Relaxed surfaces of RhBi17Mg18CaNa17 (Cm)

Miller indices refer to the conventional cell with roughly a = 19.7 Å, b = 19.8 Å, c = 7.8 Å, beta = 90.1°. A slab's termination, or an adsorbate's site, needn't be the most stable one. Unless it was free, the lattice is the bulk crystal's, which may come from another functional.

A (001) slab (17 Bi, 1 Ca, 18 Mg, 17 Na and 1 Rh atoms), relaxed in RPBE with the first 18 atoms held:
54
Lattice="14.3071 0 0 -0.0413 14.3071 0 0 0 20.7622" pbc="T T F"
Mg 14.28 2.185 10.237
Mg 2.143 14.286 10.237
Mg 7.136 0.002 10.331
Mg 4.735 2.367 10.307
Mg 9.566 2.39 10.338
Mg 2.354 4.742 10.307
Mg 11.932 4.745 10.312
Mg 7.146 4.776 10.305
Mg -0.018 7.136 10.331
Mg 4.756 7.16 10.305
Mg 9.544 7.159 10.318
Mg 2.363 9.573 10.338
Mg 7.132 9.565 10.318
Mg 4.71 11.946 10.312
Mg 12.112 0.014 10.376
Mg 11.925 9.551 10.417
Mg 9.516 11.953 10.417
Mg -0.021 12.112 10.376
Na 2.331 2.338 7.729
Na 12.008 2.264 7.739
Na 7.139 2.406 7.696
Na 2.385 7.146 7.696
Na 7.14 7.16 7.706
Na 11.907 7.156 7.694
Na 7.122 11.927 7.694
Na 2.229 12.014 7.739
Ca 12.047 12.082 7.96
Bi 4.731 -0.001 8.371
Bi -0.014 4.731 8.371
Bi 4.754 4.768 8.406
Bi 9.541 4.771 8.405
Bi 4.743 9.555 8.405
Bi 9.586 9.614 8.424
Bi 14.263 9.598 8.413
Bi 9.557 14.291 8.413
Rh 14.161 14.202 8.804
Bi 2.372 2.378 12.208
Bi 7.143 2.381 12.2
Bi 2.36 7.15 12.2
Bi 11.926 7.138 12.235
Bi 7.149 7.17 12.217
Bi 7.103 11.947 12.235
Bi 11.912 2.41 12.266
Bi 2.376 11.919 12.266
Bi 11.878 11.912 12.31
Na 4.7 0.026 12.914
Na 0.012 4.7 12.914
Na 4.748 4.762 12.917
Na 9.519 4.772 12.945
Na 4.745 9.532 12.945
Na 0.037 0.037 12.984
Na 9.564 0.043 12.962
Na 9.496 9.523 12.988
Na 0.015 9.564 12.962

A (001) slab with C added as an adsorbate (17 Bi, 1 C, 1 Ca, 18 Mg, 17 Na and 1 Rh atoms), relaxed in RPBE with the first 18 atoms held:
55
Lattice="14.3071 0 0 -0.0413 14.3071 0 0 0 20.7622" pbc="T T F"
Na 0.037 0.038 6.529
Na 9.496 9.523 6.524
Na 4.7 0.026 6.598
Na 9.564 0.043 6.55
Na 0.012 4.7 6.598
Na 4.748 4.762 6.595
Na 9.519 4.772 6.567
Na 4.745 9.532 6.567
Na 0.015 9.564 6.55
Bi 11.912 2.41 7.246
Bi 2.376 11.919 7.246
Bi 11.878 11.912 7.202
Bi 2.372 2.379 7.304
Bi 7.143 2.381 7.312
Bi 2.36 7.15 7.312
Bi 11.926 7.138 7.277
Bi 7.149 7.17 7.295
Bi 7.103 11.947 7.277
Mg 11.938 0.038 9.09
Mg 11.903 9.537 9.129
Mg 0.003 11.938 9.09
Mg 9.503 11.93 9.129
Mg 9.556 2.412 9.211
Mg 14.282 2.387 9.24
Mg 7.141 4.787 9.217
Mg 11.915 4.757 9.236
Mg 14.285 7.135 9.188
Mg 4.767 7.154 9.217
Mg 9.537 7.155 9.197
Mg 2.385 9.563 9.211
Mg 7.128 9.557 9.197
Mg 4.722 11.928 9.236
Mg 2.346 14.289 9.24
Mg 7.094 14.305 9.188
Mg 4.743 2.388 9.261
Mg 2.374 4.75 9.261
Rh 14.209 14.25 10.508
Bi 4.754 4.768 11.123
Bi 9.538 4.773 11.116
Bi 14.29 4.781 11.145
Bi 4.745 9.552 11.116
Bi 9.587 9.614 11.106
Bi 14.261 9.565 11.084
Bi 4.74 14.304 11.145
Bi 9.524 14.289 11.084
Ca 12.133 12.168 11.655
Na 7.143 2.422 11.822
Na 2.401 7.15 11.822
Na 7.136 7.157 11.798
Na 11.894 7.158 11.812
Na 7.124 11.915 11.812
Na 1.913 1.919 11.942
Na 12.268 1.963 11.908
Na 1.928 12.274 11.908
C 13.969 14.009 12.213

A (001) slab (17 Bi, 1 Ca, 18 Mg, 17 Na and 1 Rh atoms), relaxed in RPBE with the first 18 atoms held:
54
Lattice="14.3071 0 0 -0.0413 14.3071 0 0 0 20.7622" pbc="T T F"
Na 0.037 0.038 6.529
Na 9.496 9.523 6.524
Na 4.7 0.026 6.598
Na 9.564 0.043 6.55
Na 0.012 4.7 6.598
Na 4.748 4.762 6.595
Na 9.519 4.772 6.567
Na 4.745 9.532 6.567
Na 0.015 9.564 6.55
Bi 11.912 2.41 7.246
Bi 2.376 11.919 7.246
Bi 11.878 11.912 7.202
Bi 2.372 2.379 7.304
Bi 7.143 2.381 7.312
Bi 2.36 7.15 7.312
Bi 11.926 7.138 7.277
Bi 7.149 7.17 7.295
Bi 7.103 11.947 7.277
Mg 12.074 0.042 9.105
Mg 11.917 9.532 9.1
Mg 9.497 11.945 9.101
Mg 0.007 12.075 9.105
Mg 7.131 0.002 9.186
Mg 4.739 2.373 9.214
Mg 9.556 2.395 9.178
Mg 2.359 4.745 9.214
Mg 11.93 4.746 9.201
Mg 7.145 4.775 9.208
Mg -0.018 7.131 9.186
Mg 4.755 7.159 9.208
Mg 9.546 7.157 9.193
Mg 2.368 9.563 9.178
Mg 7.13 9.567 9.193
Mg 4.711 11.944 9.201
Mg 14.286 2.217 9.268
Mg 2.176 14.293 9.267
Rh 14.158 14.199 10.651
Bi 4.737 0 11.135
Bi -0.014 4.737 11.136
Bi 4.756 4.77 11.108
Bi 9.54 4.772 11.105
Bi 4.744 9.554 11.105
Bi 9.586 9.614 11.088
Bi 14.265 9.593 11.086
Bi 9.551 14.293 11.088
Ca 12.062 12.097 11.488
Na 12.012 2.258 11.739
Na 2.222 12.02 11.741
Na 2.313 2.319 11.767
Na 7.135 2.403 11.813
Na 2.383 7.142 11.813
Na 7.142 7.163 11.798
Na 11.91 7.155 11.813
Na 7.121 11.931 11.813
